Relaxed crystal structures

InZrS2 (P-3m1), relaxed in r2SCAN:
{"group": "P-3m1", "cell": {"a": 3.604, "c": 8.301}, "sites": [["In", "1a", 0, 0, 0], ["Zr", "1b", 0, 0, 0.5], ["S", "2d", "1/3", "2/3", 0.3162]]}

InTeS2 (R-3m), relaxed in r2SCAN:
{"group": "R-3m", "cell": {"a": 3.814, "c": 24.348}, "sites": [["In", "3a", 0, 0, 0], ["Te", "3b", 0, 0, 0.5], ["S", "6c", 0, 0, 0.3919]]}
